Relaxed structures: In0.25Ga0.75As0.3125P0.6875/AlP on GaAs(001)

Each layer is strained to the substrate's lattice, and an alloy is one quasirandom cell.

A superlattice of the two layers (Al24As6Ga17In7P42), relaxed in r2SCAN:
96
Lattice="7.9917 0 0 0 7.9917 0 0 0 32.5325" pbc="T T T"
In 0.085 0.004 0.68
Ga 3.9 0.001 0.693
Ga 0.045 3.993 0.705
Ga 3.95 3.994 0.717
P 5.996 3.995 1.933
As 5.897 0 2.037
P 1.999 3.99 2.131
P 2.087 0.006 2.22
Ga 2.018 2.015 3.536
In 5.982 2.07 3.542
In 5.98 5.922 3.542
Ga 2.019 5.976 3.506
P 0.096 2.012 4.949
P 0.114 5.979 4.917
P 3.905 2.024 4.976
P 3.885 5.967 4.957
Ga 0.011 7.974 6.228
Ga 3.985 7.983 6.245
Ga 0.057 4.012 6.268
Ga 3.942 4.003 6.286
P 5.989 4.076 7.513
P 6 7.91 7.532
P 2.003 3.991 7.645
As 1.989 0.012 7.677
Ga 5.975 5.976 8.928
In 6.014 2.011 8.992
Ga 1.971 2.074 9.027
Ga 2.005 5.929 8.986
As 7.989 5.892 10.336
P 0.103 2.114 10.427
As 3.981 5.978 10.415
As 3.89 2.008 10.506
In 0.1 0.022 11.815
Ga 0.047 3.981 11.858
Ga 3.962 4.011 11.896
Ga 3.89 7.969 11.86
P 6.009 3.989 13.104
As 5.906 0.002 13.174
P 1.999 4.011 13.291
P 2.082 7.978 13.384
Ga 2.023 2.019 14.67
In 5.983 2.056 14.705
In 5.995 5.933 14.697
Ga 2.014 5.972 14.689
P 0.114 2.006 16.093
P 3.893 2.022 16.13
P 0.109 5.983 16.106
P 3.902 5.968 16.126
Al 0.044 0.002 17.393
Al 0.052 3.992 17.413
Al 3.955 3.996 17.444
Al 3.963 7.99 17.4
P 6.001 0 18.671
P 6.006 3.994 18.687
P 1.995 3.995 18.787
P 2.001 7.99 18.756
Al 5.999 1.994 20.013
Al 6 5.995 20.011
Al 2 1.991 20.067
Al 1.998 5.998 20.068
P 4.013 1.995 21.352
P 7.981 1.994 21.355
P 4.013 5.995 21.351
P 7.98 5.996 21.355
Al 7.986 -0.001 22.668
Al 4.004 3.995 22.667
Al 7.987 3.995 22.667
Al 4.005 7.991 22.668
P 1.997 0 23.975
P 5.997 0 23.984
P 1.999 3.995 23.979
P 5.996 3.995 23.988
Al 1.995 1.994 25.297
Al 5.996 1.994 25.296
Al 1.995 5.997 25.297
Al 5.997 5.997 25.295
P 3.999 1.987 26.603
P 7.987 1.994 26.619
P 3.999 6.005 26.602
P 7.987 5.998 26.618
Al 4 -0.001 27.937
Al 7.983 0 27.946
Al 4.003 3.997 27.892
Al 7.979 3.996 27.929
P 1.998 0 29.247
P 2.016 3.997 29.189
P 5.967 3.997 29.242
P 5.988 -0.001 29.284
Al 2.013 2.027 30.523
Al 2.009 5.966 30.526
Al 5.966 2.017 30.585
Al 5.968 5.975 30.589
P 0.025 2.107 31.808
P 0.026 5.888 31.815
P 3.954 2.005 31.899
P 3.952 5.987 31.904
